Relaxed structures from a DFT study of an O vacancy in amorphous InGaZnO4 of low density (5.53 g/cm³)

They can include metastable forms and reference structures, such as a clean host or a free molecule. Learned potentials proposed many of the starting structures, and made any amorphous part.

A periodic cell (Ga24In24O95Zn24, charge +2), relaxed in HSE06:
167
Lattice="13.19 0 0 0 13.19 0 0 0 13.19" pbc="T T T"
Zn 8.354 7.609 0.015
In 7.961 4.714 0.098
O 5.771 0.804 0.283
O 5.807 11.093 0.304
In 11.397 4.791 0.357
Zn 12.958 7.686 0.376
Ga 3.097 7.179 0.486
Ga 5.792 9.284 0.469
O 11.497 11.707 0.47
O 0.408 0.863 0.568
O 4.397 3.681 0.618
O 9.643 8.868 0.587
O 10.092 1.346 0.76
Zn 9.82 12.679 0.931
O 4.642 7.956 1.057
O 7.434 2.997 1.228
Zn 11.958 1.623 1.413
O 7.632 6.362 1.437
O 9.803 4.668 1.693
O 0.766 11.215 1.66
Zn 1.387 4.442 1.777
O 2.38 6.204 1.84
O 3.379 12.732 1.834
O 8.624 11.49 1.857
Zn 1.499 13.076 2.015
O 12.699 4.635 2.062
O 6.757 9.061 2.133
Ga 12.196 11.27 2.144
In 6.473 1.284 2.171
O 13.099 7.743 2.274
In 9.209 2.715 2.41
Ga 4.191 3.774 2.435
In 9.049 9.49 2.508
In 5.938 7.021 2.578
O 11.239 2.406 3.048
O 2.513 3.549 3.072
O 5.204 5.16 3.07
Ga 1.393 7.079 3.13
O 11.165 10.048 3.082
O 8.299 1.056 3.164
In 9.061 5.937 3.207
O 11.453 12.614 3.166
O 6.096 12.718 3.254
O 5.362 2.602 3.372
O 9.784 7.802 3.419
Ga 4.306 12.357 3.375
O 0.779 0.775 3.592
Ga 11.933 4.036 3.615
Zn 11.706 8.207 3.578
Ga 6.048 9.846 3.703
In 8.126 12.342 3.78
O 4.431 10.636 3.97
O 8.37 3.981 4.06
Zn 12.091 0.934 4.163
Ga 6.52 4.363 4.182
O 2.24 8.305 4.21
O 7.162 6.264 4.28
O 7.725 10.308 4.289
O 3.638 0.439 4.511
O 10.823 5.203 4.532
O 0.959 5.861 4.539
O 5.407 8.261 4.457
Zn 1.627 4.029 4.723
Zn 11.126 11.297 4.658
Ga 1.917 0.853 4.958
O 12.944 3.358 5.054
Zn 3.651 9.19 5.156
In 4.726 2.034 5.337
O 12.492 7.949 5.381
O 9.372 11.923 5.49
Zn 12.292 6.005 5.626
Ga 6.459 7.284 5.685
Zn 1.285 7.58 5.66
O 5.904 3.677 5.773
O 2.451 2.496 5.866
Zn 9.313 4.524 5.856
O 11.512 1.044 5.992
O 12.071 10.851 6.201
O 1.637 12.874 6.347
In 8.218 10.345 6.45
O 7.712 8.329 6.497
Ga 12.083 2.697 6.581
O 5.319 6.51 6.848
O 4.926 0.813 6.998
O 8.173 5.652 6.975
O 3.456 9.449 7.111
O 6.507 11.247 7.147
In 10.101 13.094 7.079
O 10.635 3.707 7.155
In 11.987 8.8 7.208
Zn 6.348 4.9 7.264
O 10.671 6.793 7.276
O 8.404 0.97 7.379
O 12.963 5.285 7.409
O 9.973 9.367 7.356
In 0.079 11.94 7.405
Ga 8.916 7.343 7.526
O 1.238 7.575 7.528
Ga 1.875 2.811 7.643
In 3.186 13.005 7.716
Zn 6.77 12.989 7.841
O 0.134 2.283 7.94
O 2.344 4.479 8.075
Ga 11.242 5.225 8.064
Zn 5.131 10.301 8.181
Ga 2.078 9.063 8.253
O 0.383 10.02 8.258
Ga 1.262 5.938 8.409
Zn 5.102 2.038 8.55
Zn 4.851 7.335 8.518
O 11.617 12.883 8.533
O 3.041 1.774 8.734
O 9.05 11.532 8.745
O 5.483 3.901 8.771
O 3.868 11.587 8.979
O 1.312 12.729 9.035
In 8.16 2.105 9.071
Ga 9.639 9.787 9.128
O 3.167 6.634 9.315
O 8.7 8.184 9.305
O 5.593 8.89 9.342
O 6.451 1 9.363
Zn 3.809 4.783 9.363
O 8.228 4.084 9.52
In 13.004 0.911 9.58
O 11.979 8.093 9.563
O 11.144 5.263 9.877
O 5.976 6.236 9.887
O 1.962 9.002 10.138
Ga 6.575 4.577 10.191
O 0.807 6.202 10.247
In 10.067 12.49 10.327
In 13.003 9.701 10.361
O 9.373 1.25 10.451
In 6.99 7.893 10.513
O 10.85 10.422 10.454
Ga 2.874 1.836 10.606
Ga 12.214 6.584 10.602
In 2.587 11.71 10.579
Zn 9.405 5.156 10.678
O 1.048 1.98 10.908
O 3.628 3.479 10.919
Ga 2.284 7.247 10.86
O 11.743 0.474 11.241
O 0.641 11.391 11.436
O 3.377 0.328 11.46
O 8.285 6.335 11.746
O 6.559 3.963 11.885
In 10.366 2.065 12.01
O 3.274 6.142 12.147
O 9.184 11.784 12.235
O 9.752 4.029 12.277
O 12.033 6.403 12.449
O 6.99 8.81 12.374
O 3.176 10.926 12.445
Ga 3.287 4.322 12.502
O 12.585 9.293 12.497
Zn 12.81 12.666 12.525
Ga 0.642 2.381 12.637
In 10.625 10.12 12.552
O 1.78 8.143 12.821
Zn 5.841 2.584 12.889
O 12.114 2.924 12.916
In 1.365 10.201 13.132
Zn 7.59 11.428 13.141
O 1.663 3.766 13.166
In 4.306 12.552 13.165

A periodic cell (Ga24In24O95Zn24), relaxed in r2SCAN:
167
Lattice="13.19 0 0 0 13.19 0 0 0 13.19" pbc="T T T"
O 1.637 3.684 0.012
In 8.017 4.753 0.098
Zn 8.365 7.683 0.127
In 11.392 4.704 0.339
O 11.319 11.714 0.348
O 5.566 0.957 0.385
Zn 12.893 7.736 0.367
Ga 3.111 7.209 0.487
O 0.345 0.743 0.575
Ga 5.726 9.414 0.597
Zn 9.416 12.583 0.616
O 9.906 1.267 0.722
O 4.419 3.853 0.66
O 9.635 8.971 0.661
O 7.404 3.03 1.224
O 4.56 8.074 1.187
Zn 11.751 1.216 1.462
O 7.604 6.424 1.505
O 0.668 11.194 1.636
O 9.761 4.696 1.65
Zn 1.367 4.441 1.776
O 2.349 6.221 1.816
O 3.335 12.561 1.809
O 12.702 4.749 2.047
Ga 12.062 11.318 1.994
Zn 1.468 13.009 1.995
O 8.767 11.604 2.1
In 6.439 1.316 2.21
O 13.135 7.859 2.243
O 6.693 9.212 2.259
In 9.176 2.705 2.381
Ga 4.193 3.895 2.468
In 9.037 9.609 2.578
In 5.929 7.144 2.663
O 11.209 2.443 2.99
O 11.573 12.839 2.952
O 2.515 3.609 3.09
Ga 1.388 7.116 3.11
O 11.159 10.195 3.141
O 5.158 5.286 3.176
In 9.063 6.004 3.19
O 6.077 12.67 3.192
O 8.171 1.215 3.394
O 5.37 2.715 3.378
O 9.815 7.877 3.436
Ga 4.278 12.364 3.366
O 0.864 0.842 3.542
Zn 11.721 8.34 3.495
Ga 11.939 4.055 3.552
Ga 6.092 9.978 3.9
In 8.11 12.427 3.881
O 8.362 4.037 4.015
Zn 12.219 1.077 4.123
O 4.421 10.702 4.108
Ga 6.527 4.454 4.213
O 2.291 8.298 4.212
O 7.182 6.36 4.324
O 3.653 0.539 4.408
O 10.832 5.221 4.473
O 0.923 5.908 4.523
O 7.767 10.389 4.501
Zn 11.079 11.625 4.549
O 5.437 8.361 4.608
Zn 1.624 4.093 4.727
Ga 1.954 0.917 4.945
O 12.983 3.344 4.963
Zn 3.647 9.223 5.206
In 4.711 2.105 5.319
O 12.533 8.043 5.284
O 9.435 12.146 5.547
Zn 12.209 6.119 5.598
Zn 9.4 4.396 5.737
Zn 1.303 7.573 5.651
O 5.91 3.725 5.792
Ga 6.553 7.397 5.768
O 2.469 2.578 5.869
O 11.673 1.065 5.951
O 12.15 10.989 5.962
O 1.664 12.921 6.315
O 7.944 8.33 6.539
Ga 12.221 2.731 6.561
O 8.207 5.449 6.822
In 8.401 10.462 6.766
O 4.857 0.85 6.945
In 11.91 9.113 6.916
O 5.466 6.59 6.971
In 9.96 0.376 7.068
O 10.748 3.732 7.093
O 10.782 6.755 7.096
O 3.434 9.578 7.134
O 6.484 11.165 7.219
Zn 6.371 4.891 7.288
In 0.013 12.072 7.333
O 13.074 5.289 7.353
Ga 8.958 7.037 7.412
O 1.332 7.581 7.506
Ga 1.979 2.851 7.686
In 3.201 12.995 7.731
O 10.079 9.5 7.773
O 0.229 2.323 7.948
Ga 11.359 5.243 8.028
O 2.436 4.52 8.162
Ga 2.025 9.135 8.206
O 0.29 10.035 8.158
Zn 5.11 10.221 8.232
Zn 6.89 12.679 8.243
O 8.851 12.105 8.348
Zn 5.217 2.038 8.444
Ga 1.323 5.968 8.404
O 11.623 13.01 8.445
In 8.553 2.186 8.699
Zn 4.988 7.327 8.691
O 3.1 1.782 8.775
O 5.478 3.907 8.783
O 3.996 11.64 9.04
O 1.336 12.694 9.005
O 6.742 1.133 9.077
O 8.968 7.285 9.235
O 3.235 6.713 9.4
O 5.84 8.898 9.383
O 8.294 4.098 9.468
Zn 3.877 4.849 9.487
In 13.034 0.922 9.594
Ga 10.022 8.906 9.552
O 11.237 5.209 9.842
O 11.737 8.117 9.868
O 6.046 6.205 10.011
O 1.934 9.116 10.087
In 10.04 12.466 10.107
Ga 6.644 4.501 10.169
O 0.804 6.344 10.207
In 13.008 9.803 10.33
O 11.065 10.626 10.333
O 9.321 1.24 10.383
In 7.265 7.822 10.548
Ga 2.91 1.844 10.644
Zn 9.41 5.293 10.57
In 2.624 11.697 10.59
Ga 12.218 6.526 10.68
Ga 2.286 7.346 10.9
O 8.839 9.316 10.918
O 1.078 1.961 10.958
O 3.654 3.493 10.977
O 11.723 0.504 11.192
O 3.442 0.315 11.45
O 0.683 11.445 11.45
O 6.617 3.963 11.886
O 8.395 6.371 11.878
In 10.298 2.038 11.969
O 9.032 11.811 12.029
Zn 7.54 10.604 12.069
O 9.782 4.054 12.185
O 3.258 6.141 12.167
In 10.486 10.092 12.351
Ga 3.238 4.332 12.546
O 12.1 6.343 12.501
O 6.84 8.72 12.509
O 12.56 9.314 12.474
O 3.202 10.878 12.46
Zn 12.694 12.621 12.461
Ga 0.582 2.283 12.704
O 1.818 8.162 12.732
Zn 5.822 2.683 12.938
O 12.055 2.811 12.976
In 1.343 10.22 13.128
O 5.95 11.118 13.181
In 4.373 12.515 13.155

A periodic cell (Ga24In24O95Zn24), relaxed in HSE06:
167
Lattice="13.19 0 0 0 13.19 0 0 0 13.19" pbc="T T T"
O 1.632 3.678 0.019
In 8.014 4.747 0.098
Zn 8.382 7.678 0.111
In 11.386 4.692 0.344
O 11.326 11.701 0.347
O 5.599 0.94 0.382
Zn 12.867 7.739 0.372
Ga 3.115 7.216 0.49
O 0.337 0.747 0.571
O 9.638 8.985 0.645
Ga 5.747 9.398 0.588
Zn 9.421 12.566 0.613
O 9.907 1.256 0.719
O 4.403 3.826 0.66
O 7.41 3.032 1.227
O 4.584 8.058 1.172
Zn 11.742 1.203 1.467
O 7.615 6.419 1.497
O 0.673 11.19 1.613
O 9.763 4.691 1.655
Zn 1.365 4.468 1.77
O 2.334 6.255 1.821
O 3.352 12.582 1.809
O 12.692 4.737 2.042
Ga 12.072 11.317 1.991
Zn 1.473 13.008 1.991
O 8.777 11.6 2.116
In 6.441 1.322 2.21
O 13.12 7.861 2.248
O 6.704 9.202 2.251
In 9.173 2.708 2.382
Ga 4.197 3.886 2.467
In 5.945 7.135 2.648
In 9.052 9.611 2.559
O 11.602 12.841 2.947
O 11.201 2.449 2.985
O 2.517 3.647 3.09
O 5.187 5.274 3.141
Ga 1.376 7.137 3.12
O 11.165 10.207 3.145
In 9.061 6.002 3.179
O 6.082 12.689 3.196
O 8.176 1.206 3.371
O 5.349 2.691 3.371
O 9.808 7.875 3.401
Ga 4.289 12.367 3.365
Ga 11.926 4.062 3.549
Zn 11.714 8.349 3.502
O 0.881 0.827 3.559
Ga 6.097 9.963 3.888
In 8.101 12.428 3.879
O 8.355 4.042 4.009
Zn 12.234 1.098 4.116
O 4.435 10.699 4.087
Ga 6.531 4.467 4.212
O 2.261 8.312 4.235
O 7.182 6.364 4.314
O 3.661 0.521 4.428
O 10.816 5.221 4.464
O 0.897 5.92 4.517
O 7.754 10.402 4.503
Zn 11.077 11.65 4.544
O 5.438 8.353 4.588
Zn 1.605 4.1 4.72
Ga 1.966 0.902 4.96
O 12.967 3.348 4.959
Zn 3.641 9.235 5.196
In 4.701 2.107 5.311
O 12.501 8.057 5.313
O 9.424 12.151 5.545
Zn 12.155 6.137 5.622
Zn 9.39 4.405 5.746
Zn 1.273 7.552 5.661
O 5.878 3.735 5.768
Ga 6.549 7.4 5.758
O 11.657 1.074 5.938
O 2.461 2.575 5.868
O 12.174 11.047 5.959
O 1.681 12.926 6.342
O 7.946 8.328 6.521
Ga 12.211 2.726 6.557
O 8.171 5.442 6.816
In 8.396 10.454 6.758
O 4.837 0.881 6.945
In 11.916 9.197 6.891
O 5.461 6.614 6.968
In 9.969 0.373 7.068
O 10.746 3.722 7.094
O 10.738 6.699 7.092
O 3.433 9.579 7.137
Zn 6.326 4.899 7.275
O 6.508 11.156 7.263
O 13.052 5.305 7.369
Ga 8.933 7.021 7.404
In 0.037 12.088 7.353
O 1.369 7.565 7.512
Ga 1.975 2.848 7.682
In 3.212 13.014 7.748
O 10.09 9.501 7.755
O 0.224 2.328 7.942
Ga 11.343 5.225 8.041
O 0.297 10.04 8.149
O 2.413 4.517 8.165
Ga 2.029 9.127 8.206
Zn 5.105 10.223 8.253
Zn 6.947 12.664 8.283
Zn 5.235 2.039 8.447
Ga 1.303 5.963 8.412
O 8.888 12.093 8.356
O 11.644 13.024 8.436
In 8.566 2.159 8.723
Zn 4.996 7.322 8.713
O 3.092 1.791 8.781
O 5.475 3.911 8.792
O 3.966 11.644 9.045
O 1.335 12.72 9.02
O 6.753 1.13 9.083
O 8.956 7.309 9.212
O 3.25 6.7 9.431
O 5.844 8.898 9.401
O 8.297 4.066 9.477
Zn 3.855 4.829 9.488
Ga 10.029 8.894 9.534
In 13.033 0.94 9.592
O 11.232 5.213 9.853
O 11.735 8.116 9.888
O 6.09 6.206 10
O 1.911 9.093 10.079
In 10.064 12.464 10.107
Ga 6.652 4.498 10.169
O 0.799 6.339 10.213
In 13.012 9.792 10.328
O 11.084 10.632 10.332
O 9.335 1.222 10.402
In 7.284 7.823 10.539
Ga 2.9 1.848 10.646
Zn 9.414 5.241 10.595
In 2.62 11.736 10.602
Ga 12.216 6.523 10.691
Ga 2.282 7.339 10.903
O 8.864 9.308 10.91
O 1.074 1.959 10.965
O 3.641 3.491 10.987
O 11.736 0.508 11.183
O 0.685 11.431 11.44
O 3.453 0.332 11.455
O 6.62 3.964 11.887
O 8.411 6.355 11.877
In 10.3 2.022 11.982
O 9.043 11.797 12.023
Zn 7.541 10.602 12.054
O 9.775 4.027 12.209
O 3.24 6.133 12.186
In 10.494 10.091 12.335
O 12.09 6.33 12.51
O 6.859 8.716 12.496
O 12.566 9.312 12.47
O 3.187 10.916 12.458
Zn 12.697 12.614 12.453
Ga 3.227 4.327 12.553
Ga 0.574 2.285 12.706
O 1.843 8.179 12.727
Zn 5.824 2.681 12.943
O 12.05 2.817 12.959
In 1.347 10.219 13.11
O 5.936 11.098 13.162
In 4.385 12.518 13.16

A periodic cell (Ga24In24O95Zn24), relaxed in r2SCAN:
167
Lattice="13.19 0 0 0 13.19 0 0 0 13.19" pbc="T T T"
In 8.025 4.764 0.114
Zn 8.367 7.663 0.138
O 5.592 0.944 0.329
In 11.4 4.687 0.326
O 11.325 11.694 0.328
Zn 12.872 7.728 0.405
O 0.311 0.749 0.542
Ga 3.142 7.208 0.481
O 4.449 3.827 0.642
O 9.676 8.93 0.646
Ga 5.745 9.418 0.574
Zn 9.437 12.575 0.621
O 9.91 1.258 0.682
O 7.427 2.968 1.114
O 4.591 8.074 1.169
Zn 11.739 1.257 1.427
O 7.606 6.422 1.49
O 9.777 4.714 1.626
O 0.665 11.207 1.631
Zn 1.41 4.443 1.757
O 2.353 6.239 1.801
O 3.325 12.641 1.799
O 12.747 4.679 1.979
Ga 12.058 11.318 1.994
Zn 1.445 13.03 1.982
O 8.771 11.564 2.076
In 6.46 1.308 2.159
O 6.716 9.213 2.23
O 13.13 7.861 2.26
In 9.166 2.738 2.377
Ga 4.217 3.85 2.458
In 5.96 7.117 2.641
In 9.041 9.57 2.552
O 11.223 2.451 2.95
O 11.56 12.831 2.961
O 2.529 3.586 3.069
O 5.152 5.267 3.149
Ga 1.408 7.132 3.106
O 11.161 10.178 3.133
O 6.077 12.656 3.148
O 8.2 1.172 3.325
In 9.126 5.92 3.337
Ga 4.273 12.391 3.343
O 5.348 2.638 3.355
Ga 11.962 4.069 3.518
O 9.777 7.869 3.461
Zn 11.691 8.296 3.503
O 0.856 0.826 3.563
O 8.255 4.039 3.801
Ga 6.06 9.983 3.832
In 8.104 12.41 3.85
O 4.398 10.711 4.042
Zn 12.198 1.105 4.112
Ga 6.535 4.471 4.193
O 2.267 8.347 4.2
O 10.969 5.34 4.331
O 7.158 6.368 4.359
O 3.676 0.485 4.498
O 0.971 5.917 4.506
O 7.72 10.388 4.496
Zn 11.072 11.615 4.532
O 5.408 8.383 4.567
Zn 1.643 4.098 4.703
Ga 1.965 0.932 4.948
O 12.998 3.351 4.958
Zn 3.623 9.265 5.18
In 4.762 2.07 5.333
O 12.542 8.068 5.298
Zn 12.187 6.133 5.571
Zn 1.295 7.567 5.641
O 9.399 12.103 5.564
Ga 6.488 7.42 5.743
O 5.846 3.763 5.755
O 11.556 1.172 5.92
O 2.511 2.582 5.86
O 12.118 11.022 5.98
O 1.684 12.947 6.337
O 7.919 8.282 6.533
Ga 12.206 2.787 6.555
In 8.355 10.394 6.66
O 5.346 6.675 6.941
In 11.85 9.124 6.902
In 10.007 0.312 7.049
O 4.979 0.857 7.013
O 8.075 5.393 6.953
O 10.765 6.834 7.109
O 3.459 9.736 7.097
Zn 6.154 4.951 7.241
Zn 8.914 3.745 7.316
O 10.888 3.802 7.308
O 13.147 5.444 7.343
O 6.575 11.212 7.308
In 0.069 12.031 7.336
Ga 8.919 6.965 7.396
O 1.556 7.601 7.473
O 8.751 1.873 7.587
Ga 2.011 2.862 7.668
In 3.25 13.01 7.723
O 10.043 9.635 7.784
O 0.263 2.321 7.898
Ga 11.468 5.377 8.061
O 0.296 10.001 8.128
O 2.461 4.521 8.187
Ga 2.077 9.2 8.17
Zn 5.131 10.268 8.248
Zn 6.878 12.739 8.344
Ga 1.419 6.028 8.411
O 11.66 13.01 8.411
Zn 5.29 2.022 8.534
O 8.874 12.405 8.523
Zn 4.978 7.373 8.702
O 3.113 1.778 8.764
O 5.495 3.904 8.793
O 1.346 12.678 9.006
O 4.038 11.687 9.066
O 8.966 7.306 9.21
O 3.272 6.701 9.442
O 5.844 8.931 9.39
In 13.053 0.948 9.539
O 6.572 0.995 9.508
O 8.356 4.037 9.458
Zn 3.886 4.828 9.529
Ga 10.027 8.894 9.518
In 8.448 1.881 9.699
O 11.754 8.124 9.824
O 11.265 5.279 9.866
O 6.081 6.24 9.959
Ga 6.698 4.561 10.12
O 1.997 9.172 10.058
In 10.16 12.378 10.129
O 0.835 6.422 10.201
In 13.063 9.77 10.317
O 11.131 10.583 10.341
In 7.287 7.854 10.542
Ga 2.902 1.832 10.633
Zn 9.443 5.311 10.587
In 2.626 11.691 10.59
Ga 12.256 6.569 10.708
O 1.058 1.951 10.933
Ga 2.324 7.378 10.918
O 8.874 9.349 10.895
O 3.662 3.468 10.981
O 11.617 0.496 11.099
O 0.668 11.452 11.449
O 3.396 0.313 11.465
O 6.703 3.913 11.802
In 10.191 2.044 11.927
O 8.375 6.385 11.85
O 9.056 11.851 11.989
Zn 7.556 10.64 12.056
O 9.781 4.095 12.179
O 3.285 6.125 12.173
In 10.515 10.051 12.347
Zn 12.661 12.644 12.42
Ga 3.254 4.317 12.549
O 12.125 6.348 12.515
O 6.882 8.75 12.493
O 12.592 9.279 12.459
O 3.201 10.885 12.469
Ga 0.56 2.3 12.677
O 1.88 8.184 12.701
Zn 5.853 2.679 12.886
O 12.015 2.792 12.87
In 1.342 10.226 13.13
In 4.371 12.526 13.145
O 1.647 3.668 13.178
O 5.955 11.125 13.159

A periodic cell (Ga24In24O95Zn24), relaxed in HSE06:
167
Lattice="13.19 0 0 0 13.19 0 0 0 13.19" pbc="T T T"
In 8.02 4.758 0.114
Zn 8.384 7.656 0.117
O 5.616 0.928 0.337
In 11.391 4.675 0.33
O 11.333 11.677 0.324
Zn 12.819 7.737 0.422
O 0.307 0.758 0.54
Ga 3.147 7.218 0.48
O 4.426 3.8 0.643
O 9.684 8.939 0.626
Ga 5.767 9.404 0.563
Zn 9.446 12.56 0.619
O 9.909 1.247 0.67
O 7.429 2.971 1.124
O 4.617 8.06 1.154
Zn 11.727 1.252 1.428
O 7.614 6.419 1.477
O 9.772 4.709 1.625
O 0.67 11.204 1.603
Zn 1.405 4.479 1.749
O 2.333 6.282 1.803
O 3.34 12.646 1.799
O 12.734 4.671 1.974
Ga 12.07 11.318 1.988
Zn 1.452 13.028 1.979
O 8.781 11.56 2.094
In 6.461 1.313 2.165
O 6.727 9.205 2.223
O 13.111 7.871 2.269
In 9.159 2.741 2.382
Ga 4.214 3.843 2.457
In 9.056 9.572 2.524
In 5.972 7.105 2.621
O 11.214 2.462 2.946
O 11.586 12.837 2.95
O 2.524 3.623 3.065
O 5.171 5.259 3.116
Ga 1.391 7.155 3.118
O 11.164 10.193 3.136
O 6.082 12.673 3.159
O 8.206 1.161 3.306
O 5.33 2.623 3.35
In 9.116 5.921 3.314
Ga 4.284 12.393 3.343
O 9.764 7.87 3.427
Ga 11.952 4.081 3.516
Zn 11.678 8.309 3.513
O 0.872 0.809 3.58
O 8.247 4.046 3.789
Ga 6.057 9.963 3.818
In 8.095 12.409 3.85
O 4.407 10.708 4.026
Zn 12.211 1.128 4.103
Ga 6.533 4.476 4.187
O 2.22 8.357 4.24
O 10.944 5.345 4.312
O 7.151 6.366 4.343
O 3.685 0.481 4.501
O 0.941 5.924 4.49
O 5.402 8.37 4.547
O 7.696 10.401 4.5
Zn 11.072 11.644 4.522
Zn 1.621 4.107 4.694
Ga 1.979 0.919 4.96
O 12.978 3.349 4.954
Zn 3.609 9.272 5.17
In 4.748 2.077 5.326
O 12.491 8.081 5.333
Zn 12.07 6.164 5.613
O 9.39 12.097 5.568
O 5.819 3.769 5.733
Ga 6.474 7.41 5.727
Zn 1.245 7.52 5.659
O 11.551 1.168 5.911
O 2.502 2.58 5.859
O 12.146 11.095 5.974
O 1.715 12.948 6.358
O 7.921 8.257 6.503
Ga 12.206 2.772 6.555
In 8.343 10.353 6.621
O 5.351 6.679 6.942
In 11.87 9.229 6.88
O 4.959 0.887 7.007
O 8.052 5.362 6.958
In 10.027 0.298 7.054
O 10.723 6.757 7.12
O 3.468 9.722 7.103
Zn 6.131 4.942 7.235
Zn 8.929 3.73 7.302
O 10.901 3.777 7.33
O 13.131 5.464 7.366
Ga 8.894 6.933 7.388
O 6.625 11.189 7.363
In 0.1 12.062 7.351
O 1.569 7.594 7.48
O 8.774 1.859 7.585
Ga 2.013 2.863 7.666
In 3.266 13.033 7.743
O 10.049 9.631 7.755
O 0.268 2.319 7.894
Ga 11.465 5.349 8.093
O 0.307 10.022 8.115
O 2.44 4.522 8.191
Ga 2.082 9.194 8.165
Zn 5.132 10.268 8.266
Ga 1.406 6.032 8.425
Zn 6.945 12.715 8.39
O 11.691 13.027 8.403
Zn 5.318 2.016 8.538
O 8.926 12.458 8.575
Zn 4.983 7.36 8.717
O 3.11 1.789 8.772
O 5.493 3.902 8.804
O 1.353 12.707 9.022
O 4.017 11.689 9.066
O 8.945 7.33 9.183
O 5.845 8.924 9.403
O 6.602 0.996 9.511
In 13.061 0.964 9.542
O 8.35 4.021 9.472
Zn 3.868 4.812 9.528
O 3.273 6.692 9.461
Ga 10.03 8.88 9.494
In 8.475 1.874 9.687
O 11.752 8.125 9.839
O 11.263 5.283 9.893
O 6.105 6.238 9.957
O 1.975 9.157 10.045
Ga 6.698 4.555 10.128
O 0.83 6.424 10.215
In 10.202 12.382 10.154
In 13.07 9.762 10.311
O 11.151 10.584 10.333
In 7.298 7.851 10.532
Ga 2.895 1.837 10.636
Zn 9.445 5.264 10.612
In 2.627 11.725 10.599
Ga 12.254 6.574 10.726
O 1.057 1.949 10.943
Ga 2.323 7.379 10.921
O 8.9 9.339 10.884
O 3.647 3.469 10.99
O 11.639 0.497 11.096
O 0.673 11.438 11.439
O 3.413 0.328 11.466
O 6.691 3.925 11.816
O 8.383 6.371 11.843
In 10.185 2.035 11.928
Zn 7.559 10.637 12.039
O 9.073 11.835 11.986
O 9.77 4.074 12.205
O 3.271 6.118 12.19
In 10.527 10.046 12.326
Zn 12.675 12.637 12.423
O 12.102 6.343 12.529
O 6.901 8.748 12.479
O 12.601 9.274 12.452
O 3.191 10.922 12.463
Ga 3.242 4.315 12.554
Ga 0.55 2.308 12.681
O 1.921 8.21 12.687
Zn 5.851 2.678 12.9
O 12.008 2.798 12.855
In 1.351 10.225 13.109
O 5.946 11.108 13.14
In 4.383 12.529 13.149
O 1.636 3.672 13.182
